Relaxed crystal structures

Sc3B (P63/mmc), relaxed in r2SCAN:
{"group": "P6_3/mmc", "cell": {"a": 3.414, "c": 16.631}, "sites": [["Sc", "2b", 0, 0, 0.25], ["Sc", "4f", "1/3", "2/3", 0.0813], ["B", "2a", 0, 0, 0]]}

Sc3B (R-3m), relaxed in r2SCAN:
{"group": "R-3m", "cell": {"a": 3.219, "c": 51.146}, "sites": [["Sc", "6c", 0, 0, 0.0336], ["Sc", "6c", 0, 0, 0.2451], ["Sc", "6c", 0, 0, 0.1402], ["B", "6c", 0, 0, 0.3329]]}

Sc3B (Pnma), relaxed in r2SCAN:
{"group": "Pnma", "cell": {"a": 6.48, "b": 8.455, "c": 5.557}, "sites": [["Sc", "4c", 0.047, 0.25, 0.8502], ["Sc", "8d", 0.1685, 0.0701, 0.3259], ["B", "4c", 0.8836, 0.25, 0.4395]]}

Sc3B (Cmcm), relaxed in r2SCAN:
{"group": "Cmcm", "cell": {"a": 3.468, "b": 27.414, "c": 3.243}, "sites": [["Sc", "4c", 0, 0.0491, 0.25], ["Sc", "4c", 0, 0.3704, 0.25], ["Sc", "4c", 0, 0.2116, 0.25], ["B", "4c", 0, 0.4847, 0.25]]}

Sc3B (P-6m2), relaxed in r2SCAN:
{"group": "P-6m2", "cell": {"a": 3.22, "c": 67.838}, "sites": [["Sc", "1a", 0, 0, 0], ["Sc", "2g", 0, 0, 0.0515], ["Sc", "2g", 0, 0, 0.1027], ["Sc", "2h", "1/3", "2/3", 0.144], ["Sc", "2g", 0, 0, 0.1832], ["Sc", "2h", "1/3", "2/3", 0.2229], ["Sc", "2g", 0, 0, 0.2623], ["Sc", "2h", "1/3", "2/3", 0.3019], ["Sc", "2g", 0, 0, 0.3415], ["Sc", "2h", "1/3", "2/3", 0.3812], ["Sc", "2g", 0, 0, 0.4208], ["Sc", "2h", "1/3", "2/3", 0.4604], ["Sc", "1b", 0, 0, 0.5], ["B", "2h", "1/3", "2/3", 0.0258], ["B", "2i", "2/3", "1/3", 0.0258], ["B", "2h", "1/3", "2/3", 0.0778], ["B", "2i", "2/3", "1/3", 0.0775]]}

Sc3B (P-3m1), relaxed in r2SCAN:
{"group": "P-3m1", "cell": {"a": 3.221, "c": 17.083}, "sites": [["Sc", "2c", 0, 0, 0.1005], ["Sc", "2d", "1/3", "2/3", 0.2652], ["Sc", "2d", "2/3", "1/3", 0.4211], ["B", "2d", "1/3", "2/3", 0.0012]]}

Sc3B (Pmmm), relaxed in r2SCAN:
{"group": "Pmmm", "cell": {"a": 3.46, "b": 3.25, "c": 27.583}, "sites": [["Sc", "1a", 0, 0, 0], ["Sc", "2r", 0, 0.5, 0.098], ["Sc", "2s", 0.5, 0, 0.1782], ["Sc", "2r", 0, 0.5, 0.2586], ["Sc", "2s", 0.5, 0, 0.3384], ["Sc", "2r", 0, 0.5, 0.4194], ["Sc", "1d", 0.5, 0, 0.5], ["B", "2t", 0.5, 0.5, 0.0328], ["B", "2s", 0.5, 0, 0.0649]]}

Sc3B (P-6m2), relaxed in r2SCAN:
{"group": "P-6m2", "cell": {"a": 3.22, "c": 33.973}, "sites": [["Sc", "1a", 0, 0, 0], ["Sc", "1d", "1/3", "2/3", 0.5], ["Sc", "2g", 0, 0, 0.1019], ["Sc", "2g", 0, 0, 0.263], ["Sc", "2g", 0, 0, 0.421], ["Sc", "2h", "1/3", "2/3", 0.1846], ["Sc", "2h", "1/3", "2/3", 0.3423], ["B", "2h", "1/3", "2/3", 0.0523], ["B", "2i", "2/3", "1/3", 0.0516]]}
